Relaxed crystal structures

ZnSc2O4 (Fd-3m), relaxed in HSE06:
{"group": "Fd-3m", "origin": 2, "cell": {"a": 8.735}, "sites": [["Zn", "8a", 0.125, 0.125, 0.125], ["Sc", "16d", 0.5, 0.5, 0.5], ["O", "32e", 0.2593, 0.2593, 0.2593]]}

Zn3ScGaO6 (R3m), relaxed in HSE06:
{"group": "R3m", "cell": {"a": 3.261, "c": 41.327}, "sites": [["Zn", "3a", 0, 0, 0], ["Zn", "3a", 0, 0, 0.1262], ["Zn", "3a", 0, 0, 0.5226], ["Sc", "3a", 0, 0, 0.2613], ["Ga", "3a", 0, 0, 0.3964], ["O", "3a", 0, 0, 0.0632], ["O", "3a", 0, 0, 0.174], ["O", "3a", 0, 0, 0.3487], ["O", "3a", 0, 0, 0.4443], ["O", "3a", 0, 0, 0.5702], ["O", "3a", 0, 0, 0.9525]]}

ZnO (P63mc), relaxed in HSE06:
{"group": "P6_3mc", "cell": {"a": 3.25, "c": 5.222}, "sites": [["Zn", "2b", "1/3", "2/3", 0], ["O", "2b", "1/3", "2/3", 0.3804]]}

ZnRh2O4 (Fd-3m), relaxed in HSE06:
{"group": "Fd-3m", "origin": 2, "cell": {"a": 8.497}, "sites": [["Zn", "8a", 0.125, 0.125, 0.125], ["Rh", "16d", 0.5, 0.5, 0.5], ["O", "32e", 0.2608, 0.2608, 0.2608]]}

Mg4ZnO5 (C2/m), relaxed in HSE06:
{"group": "C2/m", "cell": {"a": 9.888, "b": 2.983, "c": 7.302, "beta": 119.53}, "sites": [["Mg", "4i", 0.2015, 0, 0.7996], ["Mg", "4i", 0.4015, 0, 0.6017], ["Zn", "2a", 0, 0, 0], ["O", "2c", 0, 0, 0.5], ["O", "4i", 0.2013, 0, 0.303], ["O", "4i", 0.3975, 0, 0.1023]]}

SrZn2O3 (Immm), relaxed in HSE06:
{"group": "Immm", "cell": {"a": 3.325, "b": 4.274, "c": 10.442}, "sites": [["Sr", "2a", 0, 0, 0], ["Zn", "4i", 0, 0, 0.3117], ["O", "2c", 0.5, 0.5, 0], ["O", "4j", 0.5, 0, 0.1984]]}

SrZn2O3 (Cmc21), relaxed in HSE06:
{"group": "Cmc2_1", "cell": {"a": 10.541, "b": 6.028, "c": 5.392}, "sites": [["Sr", "4a", 0, 0.3023, 0.97], ["Zn", "8b", 0.1751, 0.8313, -0.0136], ["O", "8b", 0.1962, 0.868, 0.3486], ["O", "4a", 0, 0.7083, 0.9398]]}

Zn2TeO5 (C2/c), relaxed in HSE06:
{"group": "C2/c", "cell": {"a": 10.335, "b": 5.217, "c": 7.154, "beta": 111.49}, "sites": [["Zn", "8f", 0.1411, 0.4808, 0.2368], ["Te", "4a", 0, 0, 0], ["O", "4e", 0, 0.8343, 0.25], ["O", "8f", 0.0802, 0.3143, 0.4611], ["O", "8f", 0.1771, 0.1432, 0.1372]]}
